Relaxed structures from a DFT study of these cases:
- pseudomorphic Mo on Al(100)
- Mo (Im-3m)

They can include metastable forms and reference structures, such as a clean host or a free molecule. Learned potentials proposed many of the starting structures, and made any amorphous part.

Whole layers (Al9Mo), relaxed in r2SCAN+rVV10 with the first 2 atoms held:
10
Lattice="2.821 0 0 0 2.821 0 0 0 38" pbc="T T F"
Al 0 0 2
Al 1.411 1.411 3.995
Al 0 0 5.991
Al 1.411 1.411 7.974
Al 0 0 9.968
Al 1.411 1.411 11.956
Al 0 0 13.93
Al 1.411 1.411 15.947
Al 0 0 18.018
Mo 1.411 1.411 19.878

Whole layers (Al9Mo), relaxed in PBEsol with the first 2 atoms held:
10
Lattice="2.8386 0 0 0 2.8386 0 0 0 38.2364" pbc="T T F"
Al 0 0 2.012
Al 1.419 1.419 4.02
Al 0 0 6.023
Al 1.419 1.419 8.014
Al 0 0 10.014
Al 1.419 1.419 12.008
Al 0 0 13.989
Al 1.419 1.419 16.018
Al 0 0 18.098
Mo 1.419 1.419 19.926

Whole layers (Al9Mo), relaxed in rev-vdW-DF2 with the first 2 atoms held:
10
Lattice="2.8594 0 0 0 2.8594 0 0 0 38.5172" pbc="T T F"
Al 0 0 2.027
Al 1.43 1.43 4.049
Al 0 0 6.066
Al 1.43 1.43 8.068
Al 0 0 10.081
Al 1.43 1.43 12.084
Al 0 0 14.075
Al 1.43 1.43 16.119
Al 0 0 18.211
Mo 1.43 1.43 20.048

Whole layers (Al9Mo), relaxed in RPBE with the first 2 atoms held:
10
Lattice="2.8748 0 0 0 2.8748 0 0 0 38.725" pbc="T T F"
Al 0 0 2.038
Al 1.437 1.437 4.071
Al 0 0 6.101
Al 1.437 1.437 8.117
Al 0 0 10.143
Al 1.437 1.437 12.161
Al 0 0 14.166
Al 1.437 1.437 16.222
Al 0 0 18.33
Mo 1.437 1.437 20.184

Whole layers (Al9Mo2, net moment 0.5 μB), relaxed in r2SCAN+rVV10 with the first 2 atoms held:
11
Lattice="2.821 0 0 0 2.821 0 0 0 38" pbc="T T F"
Al 0 0 2
Al 1.411 1.411 3.995
Al 0 0 5.988
Al 1.411 1.411 7.971
Al 0 0 9.966
Al 1.411 1.411 11.945
Al 0 0 13.932
Al 1.411 1.411 15.937
Al 0 0 17.97
Mo 1.411 1.411 19.867
Mo 0 0 21.826

Whole layers (Al9Mo2), relaxed in r2SCAN+rVV10 with the first 2 atoms held:
11
Lattice="2.821 0 0 0 2.821 0 0 0 38" pbc="T T F"
Al 0 0 2
Al 1.411 1.411 3.995
Al 2.813 2.811 5.997
Al 1.398 1.396 7.984
Al 2.807 2.805 9.984
Al 1.387 1.383 11.976
Al 2.789 2.784 13.959
Al 1.381 1.374 15.954
Al 2.773 2.764 17.997
Mo 1.333 1.323 19.972
Mo 0.42 0.41 22.001

Whole layers (Al9Mo2), relaxed in PBEsol with the first 2 atoms held:
11
Lattice="2.8386 0 0 0 2.8386 0 0 0 38.2364" pbc="T T F"
Al 0 0 2.012
Al 1.419 1.419 4.02
Al 2.835 0.002 6.02
Al 1.415 1.423 8.014
Al 2.832 0.006 10.017
Al 1.408 1.427 12.004
Al 2.825 0.01 14.001
Al 1.406 1.431 16.014
Al 2.818 0.015 18.074
Mo 1.377 1.435 20.001
Mo 0.39 0.016 21.716

Whole layers (Al9Mo2), relaxed in rev-vdW-DF2 with the first 2 atoms held:
11
Lattice="2.8594 0 0 0 2.8594 0 0 0 38.5172" pbc="T T F"
Al 0 0 2.027
Al 1.43 1.43 4.049
Al 2.853 2.857 6.062
Al 1.421 1.426 8.068
Al 2.847 2.854 10.083
Al 1.409 1.422 12.08
Al 2.835 2.85 14.088
Al 1.404 1.419 16.114
Al 2.819 2.845 18.187
Mo 1.36 1.414 20.127
Mo 0.376 2.844 21.851

Whole layers (Al9Mo2), relaxed in RPBE with the first 2 atoms held:
11
Lattice="2.8748 0 0 0 2.8748 0 0 0 38.725" pbc="T T F"
Al 0 0 2.038
Al 1.437 1.437 4.071
Al 2.863 2.863 6.104
Al 1.421 1.421 8.126
Al 2.859 2.859 10.158
Al 1.408 1.408 12.179
Al 2.837 2.837 14.195
Al 1.402 1.402 16.225
Al 2.803 2.803 18.311
Mo 1.335 1.335 20.284
Mo 0.348 0.348 22.243

Whole layers (Al9Mo2), relaxed in r2SCAN+rVV10 with the first 2 atoms held:
11
Lattice="2.821 0 0 0 2.821 0 0 0 38" pbc="T T F"
Al 0 0 2
Al 1.411 1.411 3.995
Al 2.82 0 5.989
Al 1.408 1.411 7.973
Al 2.819 0 9.969
Al 1.408 1.411 11.949
Al 2.816 0 13.935
Al 1.408 1.411 15.937
Al 2.813 0.001 17.977
Mo 1.405 1.411 19.897
Mo 0.374 0.004 21.82

Whole layers (Al9Mo2), relaxed in r2SCAN+rVV10 with the first 2 atoms held:
11
Lattice="2.821 0 0 0 2.821 0 0 0 38" pbc="T T F"
Al 0 0 2
Al 1.411 1.411 3.995
Al 2.812 0.009 5.997
Al 1.396 1.424 7.984
Al 2.806 0.015 9.983
Al 1.384 1.435 11.975
Al 2.786 0.033 13.957
Al 1.377 1.442 15.952
Al 2.768 0.05 17.994
Mo 1.327 1.49 19.97
Mo 0.413 2.403 21.999

Whole layers (Al9Mo3), relaxed in r2SCAN+rVV10 with the first 2 atoms held:
12
Lattice="2.821 0 0 0 2.821 0 0 0 38" pbc="T T F"
Al 0 0 2
Al 1.411 1.411 3.995
Al 2.818 2.818 5.993
Al 1.406 1.405 7.978
Al 2.814 2.813 9.981
Al 1.401 1.4 11.967
Al 2.81 2.808 13.956
Al 1.397 1.395 15.971
Al 2.803 2.801 18.03
Mo 1.391 1.389 19.926
Mo 2.8 2.799 21.901
Mo 1.385 1.387 23.694

Whole layers (Al9Mo3), relaxed in PBEsol with the first 2 atoms held:
12
Lattice="2.8386 0 0 0 2.8386 0 0 0 38.2364" pbc="T T F"
Al 0 0 2.012
Al 1.419 1.419 4.02
Al 0 0 6.024
Al 1.419 1.419 8.013
Al 0 0 10.02
Al 1.419 1.419 12.008
Al 0 0 14.002
Al 1.419 1.419 16.022
Al 0 0 18.096
Mo 1.419 1.419 19.963
Mo 0 0 21.883
Mo 1.419 1.419 23.608

Whole layers (Al9Mo3), relaxed in rev-vdW-DF2 with the first 2 atoms held:
12
Lattice="2.8594 0 0 0 2.8594 0 0 0 38.5172" pbc="T T F"
Al 0 0 2.027
Al 1.43 1.43 4.049
Al 0 0 6.065
Al 1.43 1.43 8.066
Al 0 0 10.084
Al 1.43 1.43 12.08
Al 0 0 14.085
Al 1.43 1.43 16.119
Al 0 0 18.206
Mo 1.43 1.43 20.08
Mo 0 0 22.009
Mo 1.43 1.43 23.742

Whole layers (Al9Mo3), relaxed in RPBE with the first 2 atoms held:
12
Lattice="2.8748 0 0 0 2.8748 0 0 0 38.725" pbc="T T F"
Al 0 0 2.038
Al 1.437 1.437 4.071
Al 0 0 6.102
Al 1.437 1.437 8.117
Al 0 0 10.15
Al 1.437 1.437 12.163
Al 0 0 14.182
Al 1.437 1.437 16.228
Al 2.875 2.875 18.331
Mo 1.437 1.437 20.229
Mo 2.874 2.874 22.193
Mo 1.437 1.437 23.942

Whole layers (Al9Mo), relaxed in r2SCAN+rVV10 with the first 2 atoms held:
10
Lattice="2.821 0 0 0 2.821 0 0 0 38" pbc="T T F"
Al 0 0 2
Al 1.411 1.411 3.995
Al 0 0 5.975
Al 1.411 1.411 7.961
Al 0 0 9.94
Al 1.411 1.411 11.908
Al 0 0 13.892
Al 1.411 1.411 15.937
Mo 0 0 17.857
Al 1.411 1.411 19.819

Whole layers (Al9Mo), relaxed in PBEsol with the first 2 atoms held:
10
Lattice="2.8386 0 0 0 2.8386 0 0 0 38.2364" pbc="T T F"
Al 0 0 2.012
Al 1.419 1.419 4.02
Al 0 0 6.008
Al 1.419 1.419 8.005
Al 0 0 9.993
Al 1.419 1.419 11.969
Al 0 0 13.967
Al 1.419 1.419 16.026
Mo 0 0 17.912
Al 1.419 1.419 19.819

Whole layers (Al9Mo), relaxed in rev-vdW-DF2 with the first 2 atoms held:
10
Lattice="2.8594 0 0 0 2.8594 0 0 0 38.5172" pbc="T T F"
Al 0 0 2.027
Al 1.43 1.43 4.049
Al 0 0 6.049
Al 1.43 1.43 8.061
Al 0 0 10.06
Al 1.43 1.43 12.046
Al 0 0 14.06
Al 1.43 1.43 16.131
Mo 0 0 18.024
Al 1.43 1.43 19.953

Whole layers (Al9Mo), relaxed in RPBE with the first 2 atoms held:
10
Lattice="2.8748 0 0 0 2.8748 0 0 0 38.725" pbc="T T F"
Al 0 0 2.038
Al 1.437 1.437 4.071
Al 0 0 6.084
Al 1.437 1.437 8.108
Al 0 0 10.12
Al 1.437 1.437 12.121
Al 0 0 14.144
Al 1.437 1.437 16.23
Mo 0 0 18.146
Al 1.437 1.437 20.096
